Relaxed point defects in Ga12SO17 (Cm)

Each is one defect in a periodic cell, named by the atoms that it adds and removes. Nearby atoms may have rearranged, and its site needn't be the most stable one. Unless it was free, the lattice is the bulk crystal's, which may come from another functional.

One interstitial S atom (Ga48O68S5, charge -1, atomic moments summing to 0.8 μB), loosely relaxed in r2SCAN:
121
Lattice="1.4017 -9.2278 -5.7632 1.4017 9.2278 -5.7632 12.2777 0 -0.0422" pbc="T T T"
S 5.117 -0.036 -11.024
Ga 13.652 0.036 -10.4
Ga 7.554 1.55 -10.375
Ga 7.517 -1.519 -10.349
O 14.644 -1.489 -10.076
O 8.532 0.008 -10.056
O 14.677 1.548 -10.114
Ga 10.441 0.006 -9.692
Ga 4.315 1.633 -9.68
Ga 10.429 -2.978 -9.643
Ga 4.261 -1.623 -9.616
Ga 10.436 2.986 -9.622
O 12.338 -2.987 -8.963
O 6.242 -1.603 -8.958
O 12.348 -0.001 -9.032
O 6.265 1.583 -9.021
O 12.376 3.014 -8.958
O 10.342 -4.616 -8.366
O 4.209 0.004 -8.363
O 10.285 -1.532 -8.26
O 10.298 1.511 -8.259
O 4.166 3.072 -8.348
O 10.308 4.614 -8.345
O 4.118 -3.054 -8.211
Ga 6.151 3.035 -7.665
Ga 6.054 -6.137 -7.585
Ga 12.216 -4.624 -7.601
Ga 6.068 -3.096 -7.569
Ga 12.198 -1.54 -7.603
Ga 6.128 -0.056 -7.614
Ga 12.192 1.537 -7.59
Ga 12.162 4.612 -7.553
Ga 6.14 6.189 -7.645
O 8.072 2.993 -7.492
O 8.059 6.267 -7.469
O 1.826 1.537 -7.366
O 7.962 -6.173 -7.289
O 7.983 -3.073 -7.279
O 1.828 -1.554 -7.281
O 8.043 -0.069 -7.304
O 1.808 4.639 -7.274
Ga 8.914 -4.63 -7.197
Ga 2.774 -0.002 -7.205
Ga 8.797 4.629 -7.183
O 1.824 -4.61 -7.137
Ga 2.746 3.086 -6.974
Ga 2.791 -6.147 -6.874
Ga 2.791 -3.072 -6.868
Ga 8.982 -1.578 -6.894
Ga 8.937 1.489 -6.915
Ga 2.794 6.142 -6.884
O 6.059 1.477 -6.493
O 6.298 4.658 -6.508
O 5.773 -7.656 -6.417
O 11.907 -6.184 -6.435
O 5.675 -4.619 -6.398
O 11.928 -3.05 -6.428
O 5.784 -1.577 -6.416
O 11.856 -0.014 -6.432
O 11.957 3.037 -6.387
O 11.921 6.2 -6.419
O 5.844 7.662 -6.424
S 4.422 3.409 -5.505
S 9.81 4.624 -5.282
S 9.867 -4.615 -5.247
S 3.698 0.052 -5.244
O 9.408 -7.727 -5.108
O 3.296 -6.109 -5.123
O 3.242 -3.111 -5.077
O 9.398 -1.496 -5.102
O 9.381 1.469 -5.127
O 3.152 6.114 -5.065
O 9.395 7.741 -5.111
O 2.268 3.025 -4.993
Ga 12.239 -6.149 -4.608
Ga 6.157 -4.61 -4.634
Ga 12.237 -3.122 -4.596
Ga 6.132 -1.526 -4.596
Ga 12.177 -0.096 -4.622
Ga 6.067 1.574 -4.616
Ga 12.458 3.053 -4.58
Ga 6.182 4.609 -4.572
Ga 12.197 6.218 -4.591
O 7.171 -6.14 -4.381
O 7.153 -3.071 -4.368
O 13.262 -4.633 -4.292
O 13.26 -1.583 -4.325
O 7.083 0.019 -4.254
O 7.127 6.176 -4.263
O 7.173 3.061 -4.241
O 13.125 1.349 -4.073
O 13.125 4.743 -4.081
Ga 2.914 -4.637 -3.928
Ga 9.026 -2.988 -3.864
Ga 2.885 -1.642 -3.861
Ga 8.992 -0.001 -3.931
Ga 9.077 2.968 -3.9
Ga 2.782 4.642 -3.858
Ga 2.764 1.562 -3.8
O 4.838 -4.607 -3.302
O 10.963 -3.016 -3.2
O 4.831 -1.582 -3.224
O 10.895 -0.036 -3.249
O 4.801 1.578 -3.165
O 11.012 3.016 -3.223
O 4.825 4.677 -3.137
O 2.782 -0.045 -2.568
O 8.877 -1.515 -2.505
O 8.884 1.534 -2.497
O 2.717 3.079 -2.457
O 2.772 -3.108 -2.433
Ga 10.799 1.541 -1.859
Ga 10.785 -1.531 -1.845
Ga 4.686 0.022 -1.804
O 0.417 -1.569 -1.541
O 6.594 0.03 -1.466
Ga 1.328 -0.006 -1.424
O 0.404 1.556 -1.42
Ga 7.576 -1.491 -1.14
Ga 7.562 1.558 -1.138
O 10.438 0.003 -0.672

One interstitial Ga atom (Ga49O68S4, charge +3), loosely relaxed in r2SCAN:
121
Lattice="1.4017 -9.2278 -5.7632 1.4017 9.2278 -5.7632 12.2777 0 -0.0422" pbc="T T T"
S 5.094 0.043 -11.013
Ga 7.536 -1.519 -10.376
Ga 13.7 0.054 -10.449
Ga 7.508 1.547 -10.379
O 14.708 1.685 -10.293
O 14.704 -1.474 -10.114
O 8.517 0.024 -10.06
Ga 10.422 0.043 -9.766
Ga 4.307 -1.649 -9.616
Ga 4.35 1.619 -9.554
Ga 10.39 2.986 -9.616
O 12.356 0.051 -9.112
O 12.392 -3.016 -9.003
O 6.249 -1.574 -8.997
O 6.247 1.632 -8.968
O 12.303 3.024 -8.894
O 10.363 -4.614 -8.405
O 4.205 -0.004 -8.361
O 10.3 4.613 -8.378
O 10.279 -1.538 -8.297
O 10.272 1.52 -8.275
O 4.121 3.09 -8.26
O 4.228 -3.214 -8.249
Ga 12.214 -4.614 -7.793
Ga 12.15 -1.434 -7.769
Ga 6.133 -3.034 -7.682
Ga 6.083 -0.011 -7.55
Ga 12.191 1.537 -7.578
Ga 6.078 3.074 -7.571
Ga 6.08 6.154 -7.572
O 14.045 -1.521 -7.459
Ga 12.172 4.613 -7.487
O 1.847 1.539 -7.411
O 7.993 -6.147 -7.301
O 7.996 -3.079 -7.302
O 7.988 -0.017 -7.262
O 7.974 3.042 -7.334
O 1.838 4.612 -7.273
O 7.976 6.184 -7.336
Ga 8.954 -4.613 -7.227
Ga 2.77 -0.029 -7.197
Ga 8.871 4.612 -7.198
O 1.889 -4.613 -7.119
Ga 3.807 -4.6 -6.905
Ga 8.954 -1.541 -6.925
Ga 8.938 1.521 -6.935
Ga 2.765 3.059 -6.902
Ga 2.766 6.164 -6.906
O 12.116 -6.168 -6.452
O 12.108 -3.059 -6.454
O 11.848 -0.013 -6.474
O 5.827 -7.638 -6.441
O 5.634 -4.612 -6.389
O 5.827 -1.588 -6.444
O 5.774 1.556 -6.428
O 11.971 3.03 -6.386
O 5.729 4.615 -6.433
O 11.971 6.197 -6.385
O 5.777 7.672 -6.43
Ga 1.767 -6.363 -6.214
Ga 1.756 -2.865 -6.201
S 9.921 -4.614 -5.273
S 9.865 4.613 -5.284
O 3.242 -5.986 -5.179
O 3.251 -3.254 -5.194
S 3.692 -0.042 -5.248
O 9.422 -7.673 -5.138
O 9.426 -1.556 -5.136
O 9.396 1.464 -5.146
O 3.243 3.095 -5.128
O 3.242 6.133 -5.13
O 9.393 7.765 -5.147
Ga 12.299 -0.054 -4.687
Ga 6.129 -4.613 -4.559
Ga 6.107 -1.544 -4.618
Ga 6.131 1.521 -4.611
Ga 12.336 3.057 -4.569
Ga 6.187 4.614 -4.642
Ga 12.337 6.172 -4.569
Ga 12.03 -6.082 -4.536
Ga 12.02 -3.147 -4.537
O 13.308 -1.69 -4.535
O 13.199 -4.61 -4.366
O 13.303 1.474 -4.353
O 7.137 -6.134 -4.342
O 7.136 -3.091 -4.342
O 7.115 -0.022 -4.298
O 7.147 3.059 -4.333
O 13.284 4.614 -4.261
O 7.148 6.169 -4.334
Ga 9.021 -0.043 -4.003
Ga 9.026 2.957 -3.966
Ga 2.966 4.615 -3.986
Ga 9.027 6.271 -3.966
Ga 2.861 -4.615 -3.8
Ga 8.985 -2.987 -3.848
Ga 2.952 -1.616 -3.789
Ga 2.904 1.653 -3.849
O 10.955 -0.052 -3.348
O 4.915 4.616 -3.272
O 4.791 -4.614 -3.249
O 4.847 -1.633 -3.206
O 4.844 1.577 -3.23
O 10.991 3.016 -3.239
O 10.898 -3.024 -3.127
O 2.803 0.004 -2.597
O 2.721 -3.09 -2.502
O 8.87 -1.518 -2.511
O 8.878 1.54 -2.532
O 2.824 3.221 -2.482
Ga 10.748 1.434 -2.004
Ga 4.725 3.038 -1.915
Ga 10.789 -1.537 -1.812
Ga 4.681 0.014 -1.785
O 0.446 -1.542 -1.65
O 12.645 1.517 -1.7
O 6.585 0.017 -1.501
Ga 1.368 0.024 -1.433
Ga 7.534 -1.52 -1.172
Ga 7.548 1.543 -1.163
O 10.448 0.012 -0.711

One interstitial Ga atom (Ga49O68S4, charge +1), loosely relaxed in r2SCAN:
121
Lattice="1.4017 -9.2278 -5.7632 1.4017 9.2278 -5.7632 12.2777 0 -0.0422" pbc="T T T"
S 5.131 -0.009 -11.033
Ga 7.512 -1.531 -10.357
Ga 13.671 0.028 -10.436
Ga 7.501 1.531 -10.358
O 14.706 -1.485 -10.138
O 8.5 0.002 -10.045
O 2.464 1.5 -10.02
Ga 10.421 -2.965 -9.693
Ga 4.31 -1.613 -9.661
Ga 10.412 -0.014 -9.725
Ga 10.401 2.938 -9.677
Ga 4.344 1.599 -9.585
O 12.44 -2.827 -9.127
O 12.362 0.036 -9.068
O 6.231 -1.59 -8.979
O 12.359 3.041 -9.029
O 6.258 1.581 -8.933
O 10.32 4.613 -8.451
O 10.116 -4.617 -8.426
Ga 13.126 -4.613 -8.353
O 4.168 -3.061 -8.288
O 10.286 -1.529 -8.299
O 4.197 -0.009 -8.349
O 10.267 1.524 -8.284
O 4.142 3.089 -8.235
Ga 12.2 1.53 -7.677
Ga 12.21 4.612 -7.699
Ga 6.048 -6.184 -7.621
Ga 6.049 -3.047 -7.622
Ga 12.22 -1.511 -7.627
Ga 6.074 -0.001 -7.556
Ga 6.079 3.082 -7.584
Ga 6.079 6.143 -7.585
O 7.92 -6.259 -7.343
Ga 8.626 -4.615 -7.341
O 7.921 -2.972 -7.343
O 1.861 -1.599 -7.269
O 7.979 -0.01 -7.255
O 1.829 1.574 -7.326
O 7.983 3.066 -7.321
O 1.83 4.613 -7.261
O 7.983 6.159 -7.321
Ga 2.744 0.006 -7.2
Ga 8.929 4.612 -7.226
O 2.257 -4.614 -7.084
Ga 11.422 -4.62 -6.898
Ga 8.982 -1.519 -6.926
Ga 8.925 1.532 -6.94
Ga 2.807 3.087 -6.908
Ga 2.807 6.138 -6.909
Ga 3.01 -6.244 -6.796
Ga 3.012 -2.985 -6.795
O 5.741 -4.615 -6.453
O 11.885 0.034 -6.476
O 11.925 3.059 -6.537
O 11.925 6.165 -6.538
O 5.731 -7.658 -6.42
O 5.729 -1.574 -6.421
O 5.798 1.575 -6.418
O 5.703 4.613 -6.424
O 5.798 7.649 -6.418
O 11.708 -6.461 -6.256
O 11.708 -2.774 -6.258
S 9.657 -4.616 -5.368
S 3.729 0.006 -5.269
S 9.871 4.612 -5.262
O 9.372 1.483 -5.153
O 9.372 7.742 -5.153
O 9.343 -7.753 -5.125
O 9.344 -1.479 -5.125
O 3.138 3.153 -5.096
O 3.137 6.073 -5.096
O 3.352 -6.142 -5.009
O 3.354 -3.088 -5.009
Ga 12.274 2.953 -4.771
Ga 12.277 6.272 -4.772
Ga 12.27 -0.031 -4.673
Ga 6.107 -4.615 -4.629
Ga 6.099 -1.534 -4.596
Ga 6.109 1.528 -4.594
Ga 6.149 4.612 -4.642
Ga 12.326 -6.217 -4.534
Ga 12.325 -3.015 -4.537
O 13.266 -4.615 -4.365
O 13.305 1.483 -4.374
O 7.11 -6.15 -4.329
O 7.11 -3.08 -4.33
O 1.061 -1.503 -4.258
O 7.098 -0.005 -4.283
O 7.124 3.068 -4.333
O 7.125 6.156 -4.333
O 13.04 4.612 -4.138
Ga 9.009 0.01 -3.962
Ga 2.917 -4.615 -3.897
Ga 8.999 -2.942 -3.914
Ga 2.908 1.611 -3.897
Ga 9.018 2.961 -3.93
Ga 2.893 4.613 -3.88
Ga 2.942 -1.602 -3.822
O 11.035 2.821 -3.365
O 10.957 -3.044 -3.267
O 10.961 -0.039 -3.305
O 4.839 4.613 -3.266
O 4.829 -4.615 -3.231
O 4.856 -1.583 -3.169
O 4.829 1.587 -3.215
O 2.795 0.006 -2.586
O 2.74 -3.092 -2.472
O 8.866 -1.527 -2.522
O 8.884 1.524 -2.536
O 2.766 3.059 -2.524
Ga 10.8 -1.533 -1.915
Ga 10.819 1.507 -1.864
Ga 4.672 -0.003 -1.793
O 0.428 -1.576 -1.563
O 6.577 0.007 -1.493
O 0.459 1.596 -1.505
Ga 1.342 -0.008 -1.437
Ga 7.524 -1.535 -1.177
Ga 7.579 1.515 -1.163
O 10.483 -0.038 -0.713

One interstitial Ga atom (Ga49O68S4, charge +2, atomic moments summing to 0.9 μB), loosely relaxed in r2SCAN:
121
Lattice="1.4017 -9.2278 -5.7632 1.4017 9.2278 -5.7632 12.2777 0 -0.0422" pbc="T T T"
S 5.128 -0.014 -11.029
Ga 7.499 -1.53 -10.352
Ga 13.671 0.028 -10.435
Ga 7.506 1.526 -10.354
O 14.694 -1.49 -10.137
O 8.511 -0.006 -10.044
O 2.46 1.498 -10.026
Ga 10.419 -0.013 -9.735
Ga 10.404 2.929 -9.673
Ga 4.303 -1.616 -9.648
Ga 4.349 1.6 -9.591
O 12.461 -2.909 -9.092
O 12.362 0.012 -9.066
O 6.219 -1.597 -8.971
O 12.36 3.038 -9.043
O 6.259 1.581 -8.934
O 10.325 4.612 -8.455
O 10.163 -4.616 -8.393
Ga 13.132 -4.615 -8.446
O 4.195 -0.009 -8.351
O 4.14 -3.082 -8.269
O 10.304 -1.562 -8.291
O 10.275 1.509 -8.292
O 4.143 3.085 -8.234
Ga 12.201 1.517 -7.681
Ga 12.211 4.612 -7.707
Ga 6.032 -6.187 -7.605
Ga 6.033 -3.045 -7.605
Ga 12.226 -1.512 -7.633
Ga 6.073 0.002 -7.552
Ga 6.083 3.078 -7.583
Ga 6.083 6.146 -7.583
O 7.915 -6.261 -7.357
Ga 8.603 -4.616 -7.369
O 7.916 -2.97 -7.357
O 1.855 -1.586 -7.282
O 7.984 -0.007 -7.255
O 1.823 1.577 -7.323
O 7.99 3.063 -7.315
O 7.99 6.161 -7.315
Ga 2.748 0.012 -7.198
O 1.824 4.613 -7.241
Ga 8.93 4.612 -7.233
O 2.107 -4.615 -7.064
Ga 11.355 -4.616 -6.855
Ga 8.973 -1.52 -6.933
Ga 8.935 1.531 -6.939
Ga 2.813 3.086 -6.903
Ga 2.813 6.139 -6.903
Ga 2.963 -6.233 -6.797
Ga 2.963 -2.997 -6.796
O 11.902 3.052 -6.551
O 11.902 6.172 -6.551
O 11.875 0.011 -6.474
O 5.737 -7.666 -6.414
O 5.745 -4.616 -6.444
O 5.737 -1.566 -6.414
O 5.801 1.577 -6.414
O 5.698 4.612 -6.43
O 5.802 7.648 -6.415
O 11.839 -6.348 -6.3
O 11.838 -2.883 -6.3
S 9.614 -4.615 -5.374
S 3.726 0.01 -5.266
S 9.86 4.612 -5.258
O 9.38 -7.747 -5.137
O 9.38 -1.484 -5.137
O 9.398 1.491 -5.148
O 3.139 3.15 -5.088
O 3.138 6.075 -5.087
O 9.398 7.733 -5.149
O 3.335 -6.131 -5.021
O 3.335 -3.1 -5.021
Ga 12.282 2.951 -4.797
Ga 12.283 6.273 -4.797
Ga 12.269 -0.031 -4.673
Ga 6.118 -4.616 -4.624
Ga 6.105 -1.529 -4.591
Ga 6.098 1.528 -4.588
Ga 6.118 4.612 -4.649
Ga 12.35 -6.206 -4.514
Ga 12.35 -3.024 -4.514
O 13.292 1.487 -4.375
O 7.119 -6.156 -4.327
O 13.28 -4.615 -4.323
O 7.119 -3.075 -4.327
O 1.058 -1.5 -4.263
O 7.11 0.003 -4.281
O 7.111 3.078 -4.323
O 7.111 6.147 -4.323
O 13.05 4.612 -4.168
Ga 9.018 0.01 -3.971
Ga 2.929 -4.616 -3.878
Ga 9.002 -2.932 -3.909
Ga 2.902 1.613 -3.885
Ga 8.991 2.962 -3.945
Ga 2.903 4.612 -3.88
Ga 8.991 6.263 -3.945
Ga 2.947 -1.603 -3.828
O 10.958 -3.041 -3.279
O 10.961 -0.015 -3.303
O 11.059 2.906 -3.328
O 4.832 4.612 -3.256
O 4.836 -4.616 -3.229
O 4.857 -1.584 -3.171
O 4.817 1.594 -3.208
O 2.793 0.006 -2.588
O 2.742 -3.088 -2.471
O 8.874 -1.513 -2.529
O 8.903 1.558 -2.528
O 2.738 3.078 -2.506
Ga 10.799 -1.521 -1.918
Ga 10.825 1.509 -1.87
Ga 4.671 -0.005 -1.789
O 0.421 -1.579 -1.56
O 6.583 0.004 -1.493
O 0.454 1.584 -1.518
Ga 1.347 -0.015 -1.434
Ga 7.533 -1.534 -1.177
Ga 7.571 1.516 -1.17
O 10.474 -0.014 -0.71

O in place of one Ga atom (Ga47O69S4, charge +1), loosely relaxed in r2SCAN:
120
Lattice="1.4017 -9.2278 -5.7632 1.4017 9.2278 -5.7632 12.2777 0 -0.0422" pbc="T T T"
S 5.103 -0.018 -10.997
Ga 13.39 0.1 -10.494
Ga 7.554 -1.471 -10.273
Ga 7.568 1.691 -10.187
O 14.573 -1.436 -10.103
O 14.607 1.51 -10.09
O 8.545 0.105 -10.011
Ga 10.457 0.056 -9.7
Ga 4.204 -1.603 -9.63
Ga 4.252 1.594 -9.616
O 12.358 3.347 -9.326
O 12.346 -3.076 -8.991
O 6.248 -1.592 -8.914
O 12.343 -0.07 -8.917
O 6.174 1.555 -8.888
O 10.446 4.652 -8.63
O 10.325 -4.638 -8.46
O 4.118 -3.086 -8.26
O 10.249 -1.616 -8.259
O 4.126 -0.023 -8.328
O 10.303 1.398 -8.199
O 4.083 3.05 -8.229
Ga 8.558 -4.729 -7.995
Ga 12.188 -4.592 -7.64
Ga 6.059 -3.059 -7.565
Ga 12.128 -1.592 -7.589
Ga 5.987 3.022 -7.563
Ga 8.79 4.37 -7.643
Ga 6.08 6.172 -7.618
Ga 6.068 -6.186 -7.495
Ga 6.024 -0.01 -7.518
Ga 12.074 1.402 -7.517
Ga 12.293 4.738 -7.481
O 14.006 1.578 -7.392
O 8.006 6.057 -7.439
O 14.042 -1.607 -7.302
O 8.007 -6.257 -7.202
O 1.824 -4.596 -7.207
O 7.977 -3.213 -7.152
O 7.937 -0.105 -7.207
Ga 2.645 -0.009 -7.209
O 1.883 4.639 -7.236
O 7.851 2.923 -7.083
Ga 8.933 1.419 -6.951
Ga 2.832 -6.111 -6.899
Ga 2.811 -3.07 -6.871
Ga 8.935 -1.647 -6.932
Ga 2.764 3.049 -6.869
Ga 2.868 6.168 -6.863
O 11.988 3.083 -6.565
O 11.841 -6.113 -6.483
O 5.628 4.621 -6.48
O 5.639 -4.605 -6.423
O 11.785 -3.121 -6.397
O 5.738 -1.58 -6.382
O 11.828 -0.084 -6.363
O 11.942 6.261 -6.444
O 5.906 7.647 -6.357
O 5.795 -7.612 -6.269
O 5.726 1.56 -6.323
S 9.79 4.593 -5.519
O 10.034 -8.331 -5.354
S 3.641 0.034 -5.256
O 9.415 1.475 -5.162
O 3.133 -6.109 -5.073
O 3.274 -3.09 -5.089
O 9.378 -1.508 -5.124
O 3.244 3.153 -5.078
O 3.255 6.111 -5.059
O 9.271 7.652 -5.097
O 8.899 -6.269 -4.847
Ga 12.535 -6.116 -4.797
Ga 12.24 3.126 -4.686
Ga 6.018 4.66 -4.734
Ga 6.01 -4.508 -4.636
Ga 12.275 -3.013 -4.622
Ga 6.1 -1.472 -4.57
Ga 12.31 0.023 -4.609
Ga 12.245 6.221 -4.593
Ga 6.118 1.59 -4.507
S 9.763 -5.269 -4.356
O 13.266 1.593 -4.384
O 13.279 -4.537 -4.283
O 7.148 -3.031 -4.349
O 13.298 -1.514 -4.33
O 7.123 0.047 -4.256
O 13.222 4.656 -4.343
O 7.091 3.201 -4.155
O 7.072 6.103 -4.188
Ga 9.102 3.004 -4.036
Ga 9.046 6.184 -3.959
Ga 2.895 -4.57 -3.898
Ga 9.041 0.06 -3.947
Ga 2.836 4.628 -3.888
O 6.823 -5.909 -3.843
Ga 8.963 -2.764 -3.809
Ga 2.908 -1.59 -3.841
Ga 2.892 1.65 -3.838
O 10.932 -3.005 -3.289
O 10.958 -0.006 -3.325
O 10.983 3.053 -3.283
O 4.713 -4.539 -3.237
O 4.847 -1.551 -3.173
O 4.934 4.611 -3.17
O 4.829 1.613 -3.127
O 8.916 1.559 -2.572
O 2.748 -3.023 -2.465
O 2.792 0.048 -2.534
O 2.753 3.133 -2.482
O 8.87 -1.463 -2.434
Ga 10.86 -1.488 -1.883
Ga 10.818 1.576 -1.925
Ga 4.684 0.042 -1.71
O 0.481 -1.589 -1.601
O 0.453 1.628 -1.596
O 6.591 0.013 -1.456
Ga 1.307 0.025 -1.386
Ga 7.461 -1.592 -1.123
Ga 7.71 1.475 -1.088
O 10.758 0.033 -0.797

O in place of one Ga atom (Ga47O69S4, charge +3), loosely relaxed in r2SCAN:
120
Lattice="1.4017 -9.2278 -5.7632 1.4017 9.2278 -5.7632 12.2777 0 -0.0422" pbc="T T T"
S 5.139 0.002 -11.048
Ga 7.506 -1.53 -10.383
Ga 13.671 0.014 -10.392
Ga 7.59 1.596 -10.409
O 14.672 1.546 -10.195
O 8.477 0.016 -10.009
O 14.557 -1.551 -9.947
Ga 10.398 -2.98 -9.682
Ga 10.403 0.039 -9.732
Ga 4.176 -1.549 -9.58
Ga 4.211 1.587 -9.587
Ga 10.497 2.953 -9.598
O 12.306 -0.001 -9.069
O 12.374 3.085 -9.072
O 6.357 1.697 -8.966
O 12.316 -3.035 -8.929
O 6.265 -1.647 -8.942
O 10.26 -4.628 -8.462
O 10.338 4.627 -8.509
O 4.333 0.029 -8.427
O 10.265 1.525 -8.295
O 10.232 -1.562 -8.234
O 4.208 3.086 -8.247
O 4.037 -2.976 -8.147
Ga 6.172 0.04 -7.983
Ga 6.11 3.254 -7.811
Ga 12.217 -4.707 -7.688
Ga 5.954 -3.157 -7.733
Ga 12.146 -1.385 -7.715
Ga 6.011 -6.136 -7.603
Ga 12.332 1.557 -7.583
Ga 12.294 4.63 -7.644
Ga 6.067 6.186 -7.58
O 7.926 -6.158 -7.388
Ga 8.752 -4.544 -7.408
O 1.855 1.51 -7.39
O 7.989 6.214 -7.405
O 7.808 -2.979 -7.267
O 7.942 3.074 -7.303
Ga 8.926 4.641 -7.287
O 1.808 -4.655 -7.216
O 7.89 0.045 -7.19
O 1.898 4.58 -7.214
Ga 2.772 -6.167 -6.854
Ga 8.888 -1.501 -6.911
Ga 8.969 1.555 -6.94
Ga 2.775 2.945 -6.936
Ga 2.639 -3.02 -6.83
Ga 2.804 6.125 -6.843
O 13.264 -2.256 -6.553
O 11.893 -6.213 -6.467
O 5.685 -4.58 -6.46
O 11.748 0.051 -6.452
O 11.879 3.09 -6.499
O 5.728 4.613 -6.482
O 11.954 6.179 -6.476
O 5.795 -7.641 -6.447
O 5.824 7.691 -6.442
O 5.523 -1.297 -6.176
O 5.335 1.135 -6.23
O 11.24 -3.681 -6.079
O 3.183 -0.385 -6.047
S 4.55 -0.148 -5.618
S 9.889 -4.44 -5.506
S 9.847 4.659 -5.331
O 9.384 1.521 -5.151
O 9.365 -7.678 -5.143
O 3.266 -6.128 -5.079
O 3.256 -3.058 -5.059
O 9.388 -1.45 -5.141
O 3.26 3.053 -5.108
O 9.336 7.753 -5.11
O 3.217 6.14 -5.033
Ga 12.298 -6.132 -4.65
Ga 6.167 -4.578 -4.69
Ga 12.438 -2.977 -4.714
Ga 12.285 0.035 -4.693
Ga 12.231 3.095 -4.681
Ga 6.078 4.619 -4.683
Ga 12.181 6.139 -4.627
O 7.223 -6.076 -4.401
O 7.226 -3.089 -4.385
Ga 6.179 1.546 -4.422
O 13.283 1.567 -4.406
O 7.111 3.091 -4.417
O 13.288 -4.583 -4.338
Ga 6.29 -1.557 -4.313
O 13.21 4.622 -4.301
O 7.081 6.135 -4.304
O 7.184 0.028 -4.22
O 1.002 -1.428 -4.09
Ga 2.82 4.603 -3.988
Ga 2.893 -4.622 -3.95
Ga 9.14 -2.927 -3.893
Ga 9.115 0.04 -3.943
Ga 9.052 2.997 -3.95
Ga 2.851 -1.689 -3.785
Ga 2.806 1.727 -3.802
O 4.857 -4.535 -3.331
O 11.041 -3.011 -3.302
O 10.977 0.019 -3.29
O 10.97 3.014 -3.264
O 4.764 4.605 -3.298
O 4.804 -1.56 -3.209
O 4.762 1.578 -3.237
O 2.799 0.027 -2.772
O 8.898 -1.52 -2.517
O 8.878 1.559 -2.54
O 2.708 3.126 -2.466
O 2.754 -3.089 -2.434
Ga 10.843 -1.533 -1.863
Ga 10.814 1.507 -1.852
Ga 4.688 0.029 -1.811
O 0.454 1.542 -1.602
O 0.446 -1.57 -1.461
Ga 1.386 -0.017 -1.482
O 6.598 0.034 -1.503
Ga 7.575 -1.506 -1.155
Ga 7.57 1.584 -1.181
O 10.452 -0.017 -0.681

O in place of one Ga atom (Ga47O69S4, charge -1), loosely relaxed in r2SCAN:
120
Lattice="1.4017 -9.2278 -5.7632 1.4017 9.2278 -5.7632 12.2777 0 -0.0422" pbc="T T T"
S 5.152 -0.012 -11.035
Ga 7.483 -1.531 -10.385
Ga 7.5 1.527 -10.387
Ga 13.695 -0.005 -10.333
O 14.69 -1.547 -10.159
O 8.505 -0.006 -10.073
O 14.661 1.544 -10.03
Ga 10.425 -2.975 -9.653
Ga 10.424 -0.009 -9.711
Ga 10.422 2.972 -9.654
Ga 4.286 1.566 -9.558
Ga 4.264 -1.576 -9.523
O 12.352 -3.043 -8.992
O 6.27 -1.648 -8.958
O 12.333 0.02 -9.02
O 6.274 1.653 -8.973
O 12.381 3.004 -8.953
O 10.326 -4.627 -8.377
O 4.284 0.008 -8.377
O 10.33 4.615 -8.382
O 10.276 -1.533 -8.284
O 10.243 1.533 -8.281
O 4.165 -3.124 -8.238
O 4.156 3.099 -8.238
Ga 6.056 -6.157 -7.636
Ga 12.218 -4.617 -7.578
Ga 6.073 -3.078 -7.594
Ga 12.261 -1.543 -7.59
Ga 6.006 -0.005 -7.565
Ga 12.151 1.527 -7.591
Ga 6.079 3.081 -7.61
Ga 12.218 4.61 -7.57
Ga 6.038 6.157 -7.643
O 7.966 -6.195 -7.361
O 1.814 -1.71 -7.395
O 7.953 6.19 -7.377
O 7.982 -3.064 -7.306
O 7.956 -0.009 -7.252
O 7.976 3.073 -7.327
O 1.846 -4.664 -7.209
Ga 8.895 -4.632 -7.212
O 1.861 4.625 -7.202
Ga 8.896 4.635 -7.218
O 1.722 1.728 -7.019
Ga 2.822 -6.18 -6.874
Ga 2.799 -3.092 -6.908
Ga 8.952 -1.53 -6.933
Ga 8.911 1.53 -6.926
Ga 2.898 3.131 -6.863
Ga 2.816 6.177 -6.871
O 2.145 0.199 -6.701
O 5.818 -7.668 -6.472
O 5.82 7.665 -6.478
O 11.933 -6.193 -6.424
O 5.74 -4.627 -6.435
O 11.87 -3.069 -6.428
O 5.796 -1.574 -6.393
O 11.742 -0.006 -6.442
O 5.825 1.579 -6.403
O 11.838 3.065 -6.426
O 5.723 4.621 -6.442
O 11.942 6.174 -6.426
S 3.409 0.062 -5.651
S 9.843 -4.643 -5.267
S 9.823 4.634 -5.276
O 9.376 -7.74 -5.127
O 3.239 -6.138 -5.073
O 3.244 -3.13 -5.106
O 9.367 -1.504 -5.125
O 9.359 1.499 -5.129
O 3.3 3.149 -5.07
O 3.256 6.135 -5.079
O 9.382 7.736 -5.135
Ga 12.25 0.006 -4.667
Ga 12.252 -6.157 -4.595
Ga 6.128 -4.625 -4.634
Ga 12.236 -3.086 -4.613
Ga 6.183 -1.553 -4.602
Ga 6.177 1.55 -4.602
Ga 12.238 3.083 -4.612
Ga 6.127 4.625 -4.636
Ga 12.256 6.149 -4.587
O 13.237 -1.533 -4.364
O 7.127 -6.156 -4.34
O 13.238 -4.614 -4.282
O 7.15 -3.104 -4.307
O 7.135 -0.001 -4.267
O 13.235 1.539 -4.304
O 7.145 3.101 -4.31
O 13.253 4.604 -4.295
O 7.124 6.159 -4.34
Ga 2.861 -1.607 -3.965
Ga 2.881 -4.621 -3.936
Ga 9.051 -2.989 -3.889
Ga 9.052 -0.003 -3.947
Ga 2.877 1.619 -3.931
Ga 9.045 2.986 -3.891
Ga 2.895 4.64 -3.911
O 4.811 -4.586 -3.275
O 4.794 -1.525 -3.331
O 10.942 -0.002 -3.275
O 4.812 1.528 -3.305
O 4.832 4.589 -3.259
O 10.972 -3.017 -3.208
O 10.966 3.006 -3.213
O 2.786 -0.004 -2.669
O 2.731 -3.058 -2.5
O 8.878 -1.535 -2.497
O 8.878 1.526 -2.503
O 2.744 3.057 -2.487
Ga 4.67 0 -1.865
Ga 10.802 -1.532 -1.816
Ga 10.807 1.526 -1.828
O 0.438 -1.553 -1.569
O 6.581 -0.001 -1.523
O 0.434 1.539 -1.518
Ga 1.389 -0.007 -1.44
Ga 7.53 -1.535 -1.156
Ga 7.542 1.527 -1.155
O 10.473 0.002 -0.641
